Relaxed crystal structures

MgVO3 (Cmcm), relaxed in r2SCAN:
{"group": "Cmcm", "cell": {"a": 5.248, "b": 10.09, "c": 5.224}, "sites": [["Mg", "4c", 0, 0.0742, 0.25], ["V", "4c", 0, 0.4295, 0.25], ["O", "4c", 0, 0.2662, 0.25], ["O", "8e", 0.2621, 0, 0]]}

Cs2ReF7 (C2/c), relaxed in r2SCAN:
{"group": "C2/c", "cell": {"a": 15.277, "b": 6.481, "c": 10.415, "beta": 134.07}, "sites": [["Cs", "8f", 0.1686, 0.0458, 0.2538], ["Re", "4e", 0, 0.5284, 0.25], ["F", "4e", 0, 0.8294, 0.25], ["F", "8f", 0.0706, 0.2832, 0.4042], ["F", "8f", 0.0764, 0.3805, 0.9857], ["F", "8f", 0.1574, 0.4636, 0.8228]]}

FeInO3 (P63/mmc), relaxed in r2SCAN:
{"group": "P6_3/mmc", "cell": {"a": 3.33, "c": 12.22}, "sites": [["Fe", "2c", "1/3", "2/3", 0.25], ["In", "2a", 0, 0, 0], ["O", "2b", 0, 0, 0.25], ["O", "4f", "1/3", "2/3", 0.0862]]}

Mn2VO5 (C2/c), relaxed in r2SCAN:
{"group": "C2/c", "cell": {"a": 7.649, "b": 8.198, "c": 7.17, "beta": 119.97}, "sites": [["Mn", "4a", 0, 0, 0], ["Mn", "4c", 0.25, 0.25, 0], ["V", "4e", 0, 0.3857, 0.25], ["O", "4e", 0, 0.9036, 0.25], ["O", "8f", 0.024, 0.2615, 0.0748], ["O", "8f", 0.2089, 0.4872, 0.8701]]}

Mn2VO5 (Pnma), relaxed in r2SCAN:
{"group": "Pnma", "cell": {"a": 7.108, "b": 6.66, "c": 8.167}, "sites": [["Mn", "4a", 0, 0, 0], ["Mn", "4c", 0.3692, 0.25, 0.2254], ["V", "4c", 0.6225, 0.25, 0.8527], ["O", "4c", 0.8279, 0.25, -0.0356], ["O", "4c", 0.4459, 0.25, 0.9857], ["O", "8d", 0.3721, 0.5358, 0.2701], ["O", "4c", 0.1144, 0.25, 0.1588]]}
